Relaxed structures from a DFT study of the reaction SiH2Cl* → SiHCl* + H* (decomposition of an adsorbed fragment; the group's H moves to a surface Ge atom that is bonded to its site, and its Si atom bonds to a surface Ge atom that is bonded to its site) at neighbouring atoms of two dimers in one row (Ge-SiH2Cl and Ge-Cl) on otherwise clean Ge(001)-2×1

They can include metastable forms and reference structures, such as a clean host or a free molecule. Learned potentials proposed many of the starting structures, and made any amorphous part.

A slab (Cl2Ge112H36Si), relaxed in r2SCAN+rVV10 with the first 64 atoms held:
151
Lattice="16.001 0 0 0 16.001 0 0 0 25" pbc="T T F"
H 2 0.829 6
H 6 0.829 6
H 10.001 0.829 6
H 14.001 0.829 6
H 2 3.171 6
H 6 3.171 6
H 10.001 3.171 6
H 14.001 3.171 6
H 2 4.829 6
H 6 4.829 6
H 10.001 4.829 6
H 14.001 4.829 6
H 2 7.171 6
H 6 7.171 6
H 10.001 7.171 6
H 14.001 7.171 6
H 2 8.83 6
H 6 8.83 6
H 10.001 8.83 6
H 14.001 8.83 6
H 2 11.172 6
H 6 11.172 6
H 10.001 11.172 6
H 14.001 11.172 6
H 2 12.83 6
H 6 12.83 6
H 10.001 12.83 6
H 14.001 12.83 6
H 2 15.172 6
H 6 15.172 6
H 10.001 15.172 6
H 14.001 15.172 6
Ge 2 2 7
Ge 6 2 7
Ge 10.001 2 7
Ge 14.001 2 7
Ge 2 6 7
Ge 6 6 7
Ge 10.001 6 7
Ge 14.001 6 7
Ge 2 10.001 7
Ge 6 10.001 7
Ge 10.001 10.001 7
Ge 14.001 10.001 7
Ge 2 14.001 7
Ge 6 14.001 7
Ge 10.001 14.001 7
Ge 14.001 14.001 7
Ge 0 2 8.414
Ge 4 2 8.414
Ge 8.001 2 8.414
Ge 12.001 2 8.414
Ge 0 6 8.414
Ge 4 6 8.414
Ge 8.001 6 8.414
Ge 12.001 6 8.414
Ge 0 10.001 8.414
Ge 4 10.001 8.414
Ge 8.001 10.001 8.414
Ge 12.001 10.001 8.414
Ge 0 14.001 8.414
Ge 4 14.001 8.414
Ge 8.001 14.001 8.414
Ge 12.001 14.001 8.414
Ge 4.017 0.001 9.825
Ge 7.94 0.001 9.824
Ge 12.018 0.004 9.82
Ge 15.942 0.001 9.822
Ge 4.054 3.996 9.815
Ge 7.998 4 9.829
Ge 12.049 4.002 9.832
Ge 15.991 3.997 9.818
Ge 4.013 8 9.824
Ge 7.948 8.002 9.824
Ge 12.026 8 9.821
Ge 15.941 8.001 9.823
Ge 4.054 12.005 9.817
Ge 7.993 11.998 9.829
Ge 12.038 11.996 9.833
Ge 15.99 12.004 9.822
Ge 1.97 0 11.144
Ge 9.977 0.001 11.14
Ge 2.031 4.001 11.144
Ge 1.969 8.003 11.146
Ge 9.986 8.008 11.139
Ge 2.03 12.005 11.148
Ge 10.027 4.035 11.188
Ge 10.017 11.963 11.189
Ge 13.975 0.003 11.324
Ge 6.022 3.981 11.303
Ge 14.035 3.988 11.311
Ge 5.975 8.003 11.32
Ge 13.98 7.996 11.332
Ge 6.019 12.019 11.309
Ge 14.024 12.006 11.309
Ge 5.974 15.999 11.332
Ge 2.001 2.001 12.53
Ge 10.005 2.003 12.543
Ge 2 6.001 12.535
Ge 1.998 10.004 12.537
Ge 2.002 14.005 12.54
Ge 9.972 14.005 12.511
Ge 10.039 6.054 12.569
Ge 10.006 9.948 12.579
Ge 5.97 5.975 12.744
Ge 5.998 2 12.792
Ge 14.009 1.997 12.79
Ge 14.011 5.969 12.768
Ge 5.972 10.022 12.754
Ge 14.015 10.022 12.769
Ge 6.006 14.005 12.793
Ge 14.014 14.001 12.774
Ge 8.083 1.847 14.142
Ge 0.093 1.868 14.13
Ge 3.91 2.125 14.127
Ge 11.923 2.135 14.137
Ge 3.915 5.865 14.126
Ge 11.939 5.899 14.108
Ge 8.056 6.018 14.056
Ge 0.082 6.124 14.121
Ge 0.083 9.872 14.128
Ge 8.055 9.989 14.065
Ge 11.932 9.996 14.094
Ge 3.913 10.135 14.128
Ge 3.92 13.866 14.133
Ge 11.904 13.973 14.075
Ge 0.088 14.126 14.134
Ge 8.113 14.131 14.096
Ge 10.957 0.045 14.944
Ge 9.036 3.947 14.937
Ge 0.988 4 14.914
Ge 3.024 8 14.908
Ge 0.991 11.997 14.918
Ge 3.016 15.993 14.917
Ge 8.701 12.046 15.254
Ge 11.962 7.956 15.436
Ge 11.218 11.99 15.355
Ge 8.115 8.005 15.49
Ge 0.623 -0.001 15.746
Ge 3.38 3.996 15.743
Ge 11.426 4.024 15.728
Ge 0.623 7.995 15.736
Ge 3.384 12 15.754
Ge 8.57 15.973 15.761
H 6.832 7.973 16.34
H 13.238 7.979 16.3
H 11.735 12.048 16.798
Si 10.062 7.882 16.852
Cl 7.836 12.098 17.264
H 10.019 6.611 17.625
Cl 10.109 9.428 18.221

A slab (Cl2Ge112H34Si), relaxed in r2SCAN+rVV10 with the first 64 atoms held:
149
Lattice="16.001 0 0 0 16.001 0 0 0 25" pbc="T T F"
H 2 0.829 6
H 6 0.829 6
H 10.001 0.829 6
H 14.001 0.829 6
H 2 3.171 6
H 6 3.171 6
H 10.001 3.171 6
H 14.001 3.171 6
H 2 4.829 6
H 6 4.829 6
H 10.001 4.829 6
H 14.001 4.829 6
H 2 7.171 6
H 6 7.171 6
H 10.001 7.171 6
H 14.001 7.171 6
H 2 8.83 6
H 6 8.83 6
H 10.001 8.83 6
H 14.001 8.83 6
H 2 11.172 6
H 6 11.172 6
H 10.001 11.172 6
H 14.001 11.172 6
H 2 12.83 6
H 6 12.83 6
H 10.001 12.83 6
H 14.001 12.83 6
H 2 15.172 6
H 6 15.172 6
H 10.001 15.172 6
H 14.001 15.172 6
Ge 2 2 7
Ge 6 2 7
Ge 10.001 2 7
Ge 14.001 2 7
Ge 2 6 7
Ge 6 6 7
Ge 10.001 6 7
Ge 14.001 6 7
Ge 2 10.001 7
Ge 6 10.001 7
Ge 10.001 10.001 7
Ge 14.001 10.001 7
Ge 2 14.001 7
Ge 6 14.001 7
Ge 10.001 14.001 7
Ge 14.001 14.001 7
Ge 0 2 8.414
Ge 4 2 8.414
Ge 8.001 2 8.414
Ge 12.001 2 8.414
Ge 0 6 8.414
Ge 4 6 8.414
Ge 8.001 6 8.414
Ge 12.001 6 8.414
Ge 0 10.001 8.414
Ge 4 10.001 8.414
Ge 8.001 10.001 8.414
Ge 12.001 10.001 8.414
Ge 0 14.001 8.414
Ge 4 14.001 8.414
Ge 8.001 14.001 8.414
Ge 12.001 14.001 8.414
Ge 4.016 0.001 9.825
Ge 7.942 -0.001 9.826
Ge 12.019 0.002 9.82
Ge 15.943 0 9.822
Ge 4.056 3.997 9.815
Ge 7.996 4.001 9.829
Ge 12.049 4.003 9.833
Ge 15.993 3.996 9.817
Ge 4.012 8 9.823
Ge 7.945 8.003 9.826
Ge 12.024 8.001 9.825
Ge 15.942 8 9.822
Ge 4.052 12.005 9.816
Ge 7.989 11.999 9.828
Ge 12.04 11.994 9.834
Ge 15.991 12.004 9.819
Ge 1.97 0 11.145
Ge 9.982 0.001 11.142
Ge 2.032 4.002 11.144
Ge 1.969 8.002 11.146
Ge 9.982 8 11.148
Ge 2.029 12.004 11.148
Ge 10.024 4.029 11.187
Ge 10.014 11.969 11.189
Ge 5.972 0.002 11.33
Ge 13.975 0.005 11.324
Ge 6.023 3.983 11.305
Ge 14.037 3.985 11.308
Ge 5.972 8.001 11.321
Ge 13.98 7.992 11.331
Ge 6.016 12.022 11.307
Ge 14.027 12.009 11.306
Ge 2.001 2.002 12.531
Ge 10 2 12.543
Ge 2.001 6.002 12.536
Ge 1.997 10.002 12.536
Ge 2.002 14.004 12.54
Ge 9.96 14.001 12.521
Ge 10.045 6.047 12.578
Ge 9.997 9.951 12.586
Ge 5.976 5.976 12.749
Ge 5.964 10.023 12.747
Ge 5.999 2.001 12.793
Ge 14.007 1.999 12.79
Ge 14.018 5.965 12.764
Ge 14.025 10.024 12.761
Ge 5.999 14.009 12.792
Ge 14.017 14.002 12.774
Ge 0.091 1.868 14.129
Ge 8.084 1.852 14.14
Ge 3.91 2.126 14.127
Ge 11.919 2.132 14.134
Ge 3.918 5.864 14.125
Ge 11.946 5.886 14.105
Ge 8.049 6.029 14.085
Ge 0.085 6.124 14.122
Ge 0.085 9.868 14.128
Ge 8.029 9.988 14.08
Ge 11.944 9.996 14.088
Ge 3.91 10.136 14.126
Ge 3.917 13.867 14.134
Ge 11.912 13.956 14.083
Ge 0.088 14.128 14.133
Ge 8.099 14.147 14.101
Ge 10.962 0.036 14.933
Ge 0.99 3.999 14.914
Ge 9.034 3.954 14.934
Ge 3.029 7.998 14.911
Ge 0.989 11.996 14.915
Ge 3.014 15.995 14.916
Ge 8.676 12.052 15.249
Ge 11.988 7.948 15.411
Ge 11.217 11.977 15.392
Ge 8.089 8.012 15.515
Ge 0.622 -0.001 15.746
Ge 3.381 3.997 15.743
Ge 11.422 4.018 15.725
Ge 0.623 7.993 15.738
Ge 3.381 11.999 15.753
Ge 8.576 15.982 15.763
H 13.265 7.976 16.281
Si 10.074 7.93 16.833
Cl 7.78 12.107 17.246
H 10.055 6.702 17.674
Cl 10.191 9.547 18.118

A slab (Cl2Ge112H34Si), relaxed in r2SCAN+rVV10 with the first 64 atoms held:
149
Lattice="16.001 0 0 0 16.001 0 0 0 25" pbc="T T F"
H 2 0.829 6
H 6 0.829 6
H 10.001 0.829 6
H 14.001 0.829 6
H 2 3.171 6
H 6 3.171 6
H 10.001 3.171 6
H 14.001 3.171 6
H 2 4.829 6
H 6 4.829 6
H 10.001 4.829 6
H 14.001 4.829 6
H 2 7.171 6
H 6 7.171 6
H 10.001 7.171 6
H 14.001 7.171 6
H 2 8.83 6
H 6 8.83 6
H 10.001 8.83 6
H 14.001 8.83 6
H 2 11.172 6
H 6 11.172 6
H 10.001 11.172 6
H 14.001 11.172 6
H 2 12.83 6
H 6 12.83 6
H 10.001 12.83 6
H 14.001 12.83 6
H 2 15.172 6
H 6 15.172 6
H 10.001 15.172 6
H 14.001 15.172 6
Ge 2 2 7
Ge 6 2 7
Ge 10.001 2 7
Ge 14.001 2 7
Ge 2 6 7
Ge 6 6 7
Ge 10.001 6 7
Ge 14.001 6 7
Ge 2 10.001 7
Ge 6 10.001 7
Ge 10.001 10.001 7
Ge 14.001 10.001 7
Ge 2 14.001 7
Ge 6 14.001 7
Ge 10.001 14.001 7
Ge 14.001 14.001 7
Ge 0 2 8.414
Ge 4 2 8.414
Ge 8.001 2 8.414
Ge 12.001 2 8.414
Ge 0 6 8.414
Ge 4 6 8.414
Ge 8.001 6 8.414
Ge 12.001 6 8.414
Ge 0 10.001 8.414
Ge 4 10.001 8.414
Ge 8.001 10.001 8.414
Ge 12.001 10.001 8.414
Ge 0 14.001 8.414
Ge 4 14.001 8.414
Ge 8.001 14.001 8.414
Ge 12.001 14.001 8.414
Ge 4.028 0.001 9.835
Ge 7.956 0.009 9.848
Ge 12.006 0.008 9.838
Ge 4.046 3.991 9.809
Ge 7.963 3.996 9.805
Ge 12.069 3.986 9.801
Ge 15.993 3.997 9.818
Ge 4.01 8.009 9.814
Ge 7.958 8.002 9.822
Ge 12.043 8.013 9.803
Ge 15.953 8.005 9.818
Ge 4.064 11.998 9.833
Ge 7.986 12.003 9.836
Ge 12.032 11.994 9.848
Ge 15.972 11.999 9.836
Ge 15.945 15.998 9.822
Ge 2.028 4 11.148
Ge 10.025 3.974 11.081
Ge 1.975 8.007 11.148
Ge 10.017 8.077 11.113
Ge 2.027 12.002 11.147
Ge 1.973 15.994 11.145
Ge 9.984 0.013 11.213
Ge 10.001 11.994 11.203
Ge 6.001 3.972 11.303
Ge 14.028 3.992 11.306
Ge 5.969 8.029 11.298
Ge 13.991 8.029 11.313
Ge 6.032 11.997 11.349
Ge 14.007 11.985 11.348
Ge 13.974 15.973 11.322
Ge 5.987 15.995 11.359
Ge 10.077 6.008 12.341
Ge 1.988 1.996 12.529
Ge 2.019 6.003 12.533
Ge 1.989 10.004 12.543
Ge 1.993 13.999 12.544
Ge 9.897 2.075 12.592
Ge 9.972 9.99 12.603
Ge 9.957 14.006 12.594
Ge 5.949 6.004 12.683
Ge 14.067 6.002 12.727
Ge 5.989 2.005 12.823
Ge 14.033 1.987 12.759
Ge 6.003 9.987 12.819
Ge 13.95 9.991 12.831
Ge 6.009 13.992 12.825
Ge 13.975 13.989 12.81
Ge 8.136 6.008 13.748
Ge 11.95 6.051 13.972
Ge 0.089 1.853 14.141
Ge 11.942 1.906 14.108
Ge 3.889 2.121 14.128
Ge 3.933 5.874 14.131
Ge 0.107 6.127 14.124
Ge 0.066 9.861 14.131
Ge 3.906 10.136 14.135
Ge 3.909 13.858 14.142
Ge 0.073 14.112 14.13
Ge 8.042 1.921 14.245
Ge 8.076 9.959 14.204
Ge 11.843 10.092 14.168
Ge 11.902 13.76 14.178
Ge 8.09 14.051 14.177
Ge 0.987 3.991 14.912
Ge 11.039 4.005 14.889
Ge 3.02 8.003 14.916
Ge 0.977 11.984 14.922
Ge 10.877 15.845 14.934
Ge 3.003 15.985 14.923
Ge 8.588 4.164 15.32
Ge 8.75 7.789 15.323
Ge 11.237 7.978 15.292
Ge 8.856 12.003 15.377
Ge 3.38 3.997 15.74
Ge 0.625 7.995 15.745
Ge 11.4 11.934 15.845
Ge 3.369 11.995 15.763
Ge 0.61 15.978 15.751
Ge 8.53 15.971 15.775
H 11.773 7.832 16.727
H 6.551 5.994 16.85
Si 8.044 6.021 16.843
Cl 7.848 12.021 17.338
Cl 8.677 5.975 18.805

A slab (Cl2Ge112H34Si), relaxed in r2SCAN+rVV10 with the first 64 atoms held:
149
Lattice="16.001 0 0 0 16.001 0 0 0 25" pbc="T T F"
H 2 0.829 6
H 6 0.829 6
H 10.001 0.829 6
H 14.001 0.829 6
H 2 3.171 6
H 6 3.171 6
H 10.001 3.171 6
H 14.001 3.171 6
H 2 4.829 6
H 6 4.829 6
H 10.001 4.829 6
H 14.001 4.829 6
H 2 7.171 6
H 6 7.171 6
H 10.001 7.171 6
H 14.001 7.171 6
H 2 8.83 6
H 6 8.83 6
H 10.001 8.83 6
H 14.001 8.83 6
H 2 11.172 6
H 6 11.172 6
H 10.001 11.172 6
H 14.001 11.172 6
H 2 12.83 6
H 6 12.83 6
H 10.001 12.83 6
H 14.001 12.83 6
H 2 15.172 6
H 6 15.172 6
H 10.001 15.172 6
H 14.001 15.172 6
Ge 2 2 7
Ge 6 2 7
Ge 10.001 2 7
Ge 14.001 2 7
Ge 2 6 7
Ge 6 6 7
Ge 10.001 6 7
Ge 14.001 6 7
Ge 2 10.001 7
Ge 6 10.001 7
Ge 10.001 10.001 7
Ge 14.001 10.001 7
Ge 2 14.001 7
Ge 6 14.001 7
Ge 10.001 14.001 7
Ge 14.001 14.001 7
Ge 0 2 8.414
Ge 4 2 8.414
Ge 8.001 2 8.414
Ge 12.001 2 8.414
Ge 0 6 8.414
Ge 4 6 8.414
Ge 8.001 6 8.414
Ge 12.001 6 8.414
Ge 0 10.001 8.414
Ge 4 10.001 8.414
Ge 8.001 10.001 8.414
Ge 12.001 10.001 8.414
Ge 0 14.001 8.414
Ge 4 14.001 8.414
Ge 8.001 14.001 8.414
Ge 12.001 14.001 8.414
Ge 4.029 0.002 9.836
Ge 7.955 0.009 9.849
Ge 12.003 0.009 9.839
Ge 4.046 3.991 9.81
Ge 7.962 3.996 9.805
Ge 12.07 3.985 9.799
Ge 15.994 3.996 9.817
Ge 4.01 8.009 9.815
Ge 7.957 8.003 9.822
Ge 12.044 8.014 9.801
Ge 15.955 8.006 9.816
Ge 4.064 11.997 9.834
Ge 7.986 12.003 9.837
Ge 12.031 11.994 9.848
Ge 15.974 11.999 9.836
Ge 15.945 15.998 9.821
Ge 2.028 3.998 11.148
Ge 10.025 3.973 11.076
Ge 1.975 8.005 11.148
Ge 10.018 8.079 11.11
Ge 2.027 12 11.148
Ge 1.973 15.992 11.145
Ge 9.981 0.016 11.217
Ge 10 11.996 11.204
Ge 6.002 3.974 11.307
Ge 14.029 3.99 11.303
Ge 5.969 8.027 11.302
Ge 13.992 8.03 11.309
Ge 14.008 11.985 11.347
Ge 13.972 15.971 11.32
Ge 6.033 11.997 11.352
Ge 5.987 15.998 11.364
Ge 10.071 6.007 12.33
Ge 1.986 1.994 12.529
Ge 2.02 6.001 12.533
Ge 1.991 10.002 12.544
Ge 1.994 13.998 12.544
Ge 9.893 2.081 12.596
Ge 9.97 9.99 12.604
Ge 9.956 14.008 12.597
Ge 5.949 6.004 12.691
Ge 14.068 6.003 12.719
Ge 5.99 2.009 12.832
Ge 14.03 1.985 12.753
Ge 6.004 9.985 12.824
Ge 13.954 9.991 12.828
Ge 6.008 13.993 12.827
Ge 13.976 13.989 12.809
Ge 8.142 6.011 13.749
Ge 11.952 6.052 13.956
Ge 0.082 1.848 14.136
Ge 11.942 1.908 14.106
Ge 3.884 2.121 14.131
Ge 3.928 5.868 14.133
Ge 0.104 6.127 14.119
Ge 0.067 9.858 14.131
Ge 3.906 10.131 14.139
Ge 3.908 13.857 14.144
Ge 0.074 14.11 14.13
Ge 8.078 9.961 14.21
Ge 11.845 10.095 14.163
Ge 11.904 13.761 14.177
Ge 8.089 14.054 14.18
Ge 8.043 1.932 14.261
Ge 0.975 3.987 14.899
Ge 11.045 4.011 14.883
Ge 3.022 7.997 14.921
Ge 0.978 11.981 14.922
Ge 10.879 15.847 14.935
Ge 3.001 15.984 14.924
Ge 8.592 4.188 15.337
Ge 8.753 7.785 15.324
Ge 11.244 7.975 15.281
Ge 8.86 12.006 15.379
Ge 3.359 3.995 15.741
Ge 0.623 7.99 15.746
Ge 11.404 11.934 15.844
Ge 3.368 11.992 15.764
Ge 0.607 15.976 15.75
Ge 8.533 15.973 15.778
H 11.788 7.825 16.714
Si 8.178 6.042 16.936
Cl 6.129 6.034 17.253
Cl 7.86 12.02 17.346
H 8.799 6.001 18.29

A slab (Cl2Ge112H34Si), relaxed in r2SCAN+rVV10 with the first 64 atoms held:
149
Lattice="16.001 0 0 0 16.001 0 0 0 25" pbc="T T F"
H 2 0.829 6
H 6 0.829 6
H 10.001 0.829 6
H 14.001 0.829 6
H 2 3.171 6
H 6 3.171 6
H 10.001 3.171 6
H 14.001 3.171 6
H 2 4.829 6
H 6 4.829 6
H 10.001 4.829 6
H 14.001 4.829 6
H 2 7.171 6
H 6 7.171 6
H 10.001 7.171 6
H 14.001 7.171 6
H 2 8.83 6
H 6 8.83 6
H 10.001 8.83 6
H 14.001 8.83 6
H 2 11.172 6
H 6 11.172 6
H 10.001 11.172 6
H 14.001 11.172 6
H 2 12.83 6
H 6 12.83 6
H 10.001 12.83 6
H 14.001 12.83 6
H 2 15.172 6
H 6 15.172 6
H 10.001 15.172 6
H 14.001 15.172 6
Ge 2 2 7
Ge 6 2 7
Ge 10.001 2 7
Ge 14.001 2 7
Ge 2 6 7
Ge 6 6 7
Ge 10.001 6 7
Ge 14.001 6 7
Ge 2 10.001 7
Ge 6 10.001 7
Ge 10.001 10.001 7
Ge 14.001 10.001 7
Ge 2 14.001 7
Ge 6 14.001 7
Ge 10.001 14.001 7
Ge 14.001 14.001 7
Ge 0 2 8.414
Ge 4 2 8.414
Ge 8.001 2 8.414
Ge 12.001 2 8.414
Ge 0 6 8.414
Ge 4 6 8.414
Ge 8.001 6 8.414
Ge 12.001 6 8.414
Ge 0 10.001 8.414
Ge 4 10.001 8.414
Ge 8.001 10.001 8.414
Ge 12.001 10.001 8.414
Ge 0 14.001 8.414
Ge 4 14.001 8.414
Ge 8.001 14.001 8.414
Ge 12.001 14.001 8.414
Ge 4.023 0.005 9.838
Ge 7.945 0.003 9.838
Ge 11.991 0.008 9.84
Ge 15.933 0.002 9.825
Ge 4.057 3.99 9.811
Ge 7.996 4 9.828
Ge 12.08 3.988 9.811
Ge 15.994 3.998 9.823
Ge 4.011 8.007 9.814
Ge 7.949 8.002 9.816
Ge 12.047 8.014 9.798
Ge 15.953 8.001 9.818
Ge 4.058 11.999 9.829
Ge 7.972 11.996 9.828
Ge 12.03 11.993 9.839
Ge 15.979 12.001 9.827
Ge 1.964 0.002 11.145
Ge 2.037 3.999 11.144
Ge 10.062 3.954 11.132
Ge 1.976 8 11.148
Ge 10.012 8.034 11.092
Ge 2.023 12.005 11.148
Ge 9.958 0.035 11.198
Ge 9.994 11.998 11.182
Ge 13.959 0.012 11.327
Ge 6.014 3.967 11.305
Ge 14.039 3.984 11.322
Ge 5.967 8.011 11.302
Ge 13.988 7.995 11.313
Ge 6.024 12.009 11.346
Ge 14.009 12.004 11.327
Ge 5.983 0.018 11.358
Ge 10.101 6.019 12.39
Ge 1.987 2.001 12.537
Ge 2.021 5.999 12.536
Ge 1.986 10.003 12.532
Ge 1.992 14.004 12.54
Ge 9.951 14.012 12.542
Ge 9.929 2.03 12.63
Ge 9.924 9.96 12.558
Ge 5.961 5.988 12.697
Ge 6.024 2.018 12.85
Ge 13.968 1.998 12.81
Ge 14.032 5.993 12.762
Ge 5.967 9.988 12.797
Ge 14.013 9.993 12.775
Ge 6 14.013 12.811
Ge 13.998 14.007 12.781
Ge 8.146 5.96 13.767
Ge 0.069 1.864 14.13
Ge 3.902 2.132 14.128
Ge 11.95 5.772 14.077
Ge 3.937 5.862 14.136
Ge 0.103 6.114 14.116
Ge 0.082 9.862 14.138
Ge 11.893 10.02 14.071
Ge 3.889 10.131 14.133
Ge 3.905 13.874 14.136
Ge 11.89 13.988 14.091
Ge 0.075 14.128 14.134
Ge 8.093 14.152 14.139
Ge 11.884 2.168 14.169
Ge 8.034 9.923 14.174
Ge 8.079 2.017 14.285
Ge 3.003 0.003 14.92
Ge 0.988 3.985 14.917
Ge 11.095 7.874 14.902
Ge 3.02 7.989 14.912
Ge 0.977 11.998 14.917
Ge 10.932 0.071 14.955
Ge 8.839 4.201 15.343
Ge 8.679 12.034 15.289
Ge 11.183 11.998 15.348
Ge 8.645 7.783 15.353
Ge 0.61 -0.001 15.747
Ge 0.624 7.979 15.741
Ge 8.57 0.019 15.78
Ge 3.38 3.994 15.751
Ge 11.378 4.042 15.791
Ge 3.368 12.003 15.754
H 6.461 6.016 16.709
Si 7.949 5.934 16.821
H 11.727 11.967 16.783
Cl 7.999 12.013 17.369
Cl 8.405 6.011 18.834

A slab (Cl2Ge112H36Si), relaxed in r2SCAN+rVV10 with the first 64 atoms held:
151
Lattice="16.001 0 0 0 16.001 0 0 0 25" pbc="T T F"
H 2 0.829 6
H 6 0.829 6
H 10.001 0.829 6
H 14.001 0.829 6
H 2 3.171 6
H 6 3.171 6
H 10.001 3.171 6
H 14.001 3.171 6
H 2 4.829 6
H 6 4.829 6
H 10.001 4.829 6
H 14.001 4.829 6
H 2 7.171 6
H 6 7.171 6
H 10.001 7.171 6
H 14.001 7.171 6
H 2 8.83 6
H 6 8.83 6
H 10.001 8.83 6
H 14.001 8.83 6
H 2 11.172 6
H 6 11.172 6
H 10.001 11.172 6
H 14.001 11.172 6
H 2 12.83 6
H 6 12.83 6
H 10.001 12.83 6
H 14.001 12.83 6
H 2 15.172 6
H 6 15.172 6
H 10.001 15.172 6
H 14.001 15.172 6
Ge 2 2 7
Ge 6 2 7
Ge 10.001 2 7
Ge 14.001 2 7
Ge 2 6 7
Ge 6 6 7
Ge 10.001 6 7
Ge 14.001 6 7
Ge 2 10.001 7
Ge 6 10.001 7
Ge 10.001 10.001 7
Ge 14.001 10.001 7
Ge 2 14.001 7
Ge 6 14.001 7
Ge 10.001 14.001 7
Ge 14.001 14.001 7
Ge 0 2 8.414
Ge 4 2 8.414
Ge 8.001 2 8.414
Ge 12.001 2 8.414
Ge 0 6 8.414
Ge 4 6 8.414
Ge 8.001 6 8.414
Ge 12.001 6 8.414
Ge 0 10.001 8.414
Ge 4 10.001 8.414
Ge 8.001 10.001 8.414
Ge 12.001 10.001 8.414
Ge 0 14.001 8.414
Ge 4 14.001 8.414
Ge 8.001 14.001 8.414
Ge 12.001 14.001 8.414
Ge 4.024 0.004 9.837
Ge 7.945 0.003 9.835
Ge 11.996 0.007 9.835
Ge 15.939 0.001 9.824
Ge 4.054 3.991 9.813
Ge 7.984 3.994 9.815
Ge 12.071 3.986 9.806
Ge 15.991 3.999 9.825
Ge 4.012 8.007 9.816
Ge 7.958 8.005 9.818
Ge 12.044 8.014 9.801
Ge 15.954 8.003 9.818
Ge 4.06 11.999 9.832
Ge 7.976 12 9.828
Ge 12.025 11.993 9.843
Ge 15.974 12 9.833
Ge 1.968 0.001 11.146
Ge 2.034 4.002 11.148
Ge 10.041 3.961 11.107
Ge 1.977 8.002 11.149
Ge 10.013 8.039 11.104
Ge 2.023 12.005 11.148
Ge 9.962 0.02 11.189
Ge 9.989 11.979 11.19
Ge 13.965 0.005 11.323
Ge 6.015 3.974 11.305
Ge 14.027 3.997 11.32
Ge 5.973 8.016 11.299
Ge 13.991 8.007 11.314
Ge 6.03 12.001 11.349
Ge 14.001 11.992 11.338
Ge 5.986 0.01 11.357
Ge 10.119 6.002 12.361
Ge 1.989 2.002 12.535
Ge 2.026 6.002 12.54
Ge 1.991 10.004 12.537
Ge 1.994 14.004 12.542
Ge 9.951 14.004 12.541
Ge 9.925 2.028 12.588
Ge 9.955 9.965 12.576
Ge 5.98 5.998 12.698
Ge 6.015 2.015 12.837
Ge 13.999 2.002 12.792
Ge 14.042 6.002 12.762
Ge 5.988 9.981 12.809
Ge 13.99 9.989 12.803
Ge 6.001 14.006 12.813
Ge 14.003 14.007 12.783
Ge 8.179 5.995 13.75
Ge 11.919 6.005 14.007
Ge 0.081 1.867 14.141
Ge 3.901 2.127 14.129
Ge 11.89 2.058 14.114
Ge 3.95 5.864 14.134
Ge 0.108 6.122 14.124
Ge 0.081 9.859 14.137
Ge 11.864 9.978 14.1
Ge 3.9 10.128 14.133
Ge 3.908 13.866 14.139
Ge 11.894 13.971 14.092
Ge 0.08 14.125 14.137
Ge 8.095 14.123 14.145
Ge 8.063 9.903 14.187
Ge 8.084 1.978 14.254
Ge 0.995 3.994 14.923
Ge 3.027 7.989 14.916
Ge 0.979 11.992 14.919
Ge 3.006 15.997 14.922
Ge 10.892 0.014 14.987
Ge 11.198 4.081 15.322
Ge 8.704 4.192 15.333
Ge 11.239 7.942 15.32
Ge 8.711 12.017 15.3
Ge 8.747 7.77 15.352
Ge 11.217 11.981 15.356
Ge 3.39 3.996 15.749
Ge 0.633 7.986 15.747
Ge 8.529 0.005 15.791
Ge 3.37 11.996 15.757
Ge 0.613 15.995 15.752
H 11.774 4.104 16.746
H 6.476 6.002 16.731
Si 7.965 5.985 16.828
H 11.794 7.891 16.752
H 11.738 12.009 16.801
Cl 8.006 12.027 17.373
Cl 8.453 5.978 18.834
